Relaxed surfaces of HfC3 (P-3)

Miller indices refer to the conventional cell with roughly a = 6.6 Å, c = 11.8 Å. A slab's termination, or an adsorbate's site, needn't be the most stable one. Unless it was free, the lattice is the bulk crystal's, which may come from another functional.

A (0001) slab (36 C and 12 Hf atoms), relaxed in r2SCAN:
48
Lattice="6.5914 0 0 -3.2957 5.7084 0 0 0 24.7001" pbc="T T F"
C 4.246 0.824 7.5
C 1.886 1.619 7.5
C 3.755 3.265 7.5
C 0 3.806 7.499
C 2.826 0.548 7.569
C 0.482 1.358 7.599
C 4.704 2.173 7.569
C -0.47 2.454 7.623
C 2.357 2.987 7.569
C 1.405 4.074 7.623
C -2.361 4.612 7.599
C -0.935 4.888 7.623
C 1.879 5.447 7.599
C 0 0 7.658
Hf 1.674 0.92 9.782
Hf 4.958 0.99 9.782
Hf 0 3.806 9.824
Hf 3.255 3.799 9.782
C 0.002 1.907 10.973
C 3.296 1.903 10.957
C -1.645 4.753 10.973
C 1.643 4.756 10.973
Hf 0 0 12.35
Hf 3.296 0 12.35
Hf -1.648 2.854 12.35
Hf 1.648 2.854 12.35
C 1.653 0.952 13.728
C 4.941 0.955 13.728
C 0 3.806 13.743
C 3.294 3.801 13.728
Hf 0.04 1.91 14.918
Hf 3.296 1.903 14.876
Hf -1.662 4.719 14.918
Hf 1.622 4.789 14.918
C 0 0 17.043
C 1.417 0.262 17.101
C 4.231 0.82 17.077
C 5.656 1.096 17.101
C 1.891 1.634 17.077
C 0.938 2.721 17.131
C 3.765 3.254 17.077
C -1.408 3.535 17.131
C 2.814 4.35 17.101
C 0.47 5.16 17.131
C 3.296 1.903 17.202
C -0.459 2.443 17.2
C 1.409 4.089 17.2
C -0.95 4.884 17.2
